Relaxed point defects in Ta4Co3 (P6/mmm)

Each is one defect in a periodic cell, named by the atoms that it adds and removes. Nearby atoms may have rearranged, and its site needn't be the most stable one. Unless it was free, the lattice is the bulk crystal's, which may come from another functional.

One Ta vacancy (Co24Ta31), relaxed in r2SCAN+rVV10:
55
Lattice="4.8282 -8.3627 0 -9.6565 0 0 0 0 -10.0229" pbc="T T T"
Ta -2.414 -4.181 -8.792
Ta 2.414 -4.181 -8.792
Ta -4.828 0 -8.792
Co -3.646 -6.316 -7.599
Co 3.646 -6.316 -7.599
Co -1.182 -2.047 -7.599
Co 1.182 -2.047 -7.599
Co -7.293 0 -7.599
Co -2.364 0 -7.599
Co -1.198 -6.267 -7.534
Co 1.198 -6.267 -7.534
Co -4.828 -4.171 -7.534
Co 0 -4.191 -7.534
Co -6.027 -2.096 -7.534
Co -3.63 -2.096 -7.534
Ta 0 0 -6.485
Ta -2.414 -4.181 -6.29
Ta 2.414 -4.181 -6.29
Ta -4.828 0 -6.29
Ta -2.446 -6.987 -5.034
Ta 2.446 -6.987 -5.034
Ta -4.828 -5.612 -5.034
Ta 0 -5.575 -5.034
Ta -4.828 -2.788 -5.034
Ta 0 -2.751 -5.034
Ta -7.274 -1.375 -5.034
Ta -2.382 -1.375 -5.034
Ta -2.414 -4.181 -3.778
Ta 2.414 -4.181 -3.778
Ta -4.828 0 -3.778
Ta 0 0 -3.582
Co -3.646 -6.315 -2.469
Co -1.198 -6.267 -2.534
Co 1.198 -6.267 -2.534
Co 3.646 -6.315 -2.469
Co -4.828 -4.171 -2.534
Co 0 -4.191 -2.534
Co -6.027 -2.096 -2.534
Co -3.63 -2.096 -2.534
Co -1.182 -2.047 -2.469
Co 1.182 -2.047 -2.469
Co -7.292 0 -2.469
Co -2.364 0 -2.469
Ta -2.414 -4.181 -1.276
Ta 2.414 -4.181 -1.276
Ta -4.828 0 -1.276
Ta -2.379 -6.948 -0.023
Ta 2.379 -6.948 -0.023
Ta 0 -5.575 -0.022
Ta -4.828 -5.534 -0.023
Ta -4.828 -2.788 -0.022
Ta 0 -2.829 -0.023
Ta -7.207 -1.414 -0.023
Ta -2.45 -1.414 -0.023
Ta 0 0 -0.024

One Co vacancy (Co23Ta32, net moment 0.1 μB), relaxed in r2SCAN+rVV10:
55
Lattice="4.8282 -8.3627 0 -9.6565 0 0 0 0 -10.0229" pbc="T T T"
Ta -2.414 -6.955 -10.022
Ta 2.414 -6.972 -10.019
Ta -4.827 -5.572 -10.019
Ta -0.001 -5.572 -10.019
Ta -4.83 -2.79 -10.019
Ta 0.001 -2.79 -10.019
Ta -7.242 -1.407 -10.022
Ta -2.414 -1.39 -10.019
Ta -2.414 -4.162 -8.768
Ta 2.414 -4.201 -8.768
Ta -9.643 0 -8.774
Ta -4.842 0 -8.774
Co -6.022 -6.276 -7.517
Co -3.579 -6.302 -7.517
Co -1.25 -6.302 -7.517
Co 1.194 -6.276 -7.517
Co -4.828 -4.181 -7.517
Co 0 -4.181 -7.517
Co -8.407 -2.061 -7.517
Co -6.078 -2.061 -7.517
Co -3.634 -2.087 -7.517
Co -1.194 -2.087 -7.517
Co -2.414 0 -7.517
Ta -2.414 -4.162 -6.266
Ta 2.414 -4.201 -6.266
Ta -9.643 0 -6.261
Ta -4.842 0 -6.261
Ta -2.414 -6.955 -5.013
Ta 2.414 -6.972 -5.016
Ta -4.827 -5.572 -5.016
Ta -0.001 -5.572 -5.016
Ta -4.83 -2.79 -5.016
Ta 0.001 -2.79 -5.016
Ta -7.242 -1.407 -5.013
Ta -2.414 -1.39 -5.016
Ta -2.414 -4.179 -3.752
Ta 2.414 -4.184 -3.752
Ta -4.827 0 -3.753
Ta -0.001 0 -3.753
Co -6.033 -6.272 -2.506
Co -3.621 -6.273 -2.506
Co -1.208 -6.273 -2.506
Co 1.204 -6.272 -2.506
Co -4.828 -4.181 -2.506
Co 0 -4.181 -2.506
Co -8.449 -2.089 -2.506
Co -6.036 -2.089 -2.506
Co -3.624 -2.09 -2.506
Co -1.204 -2.09 -2.506
Co -7.242 0 -2.506
Co -2.414 0 -2.506
Ta -2.414 -4.179 -1.259
Ta 2.414 -4.184 -1.259
Ta -4.827 0 -1.258
Ta -0.001 0 -1.258
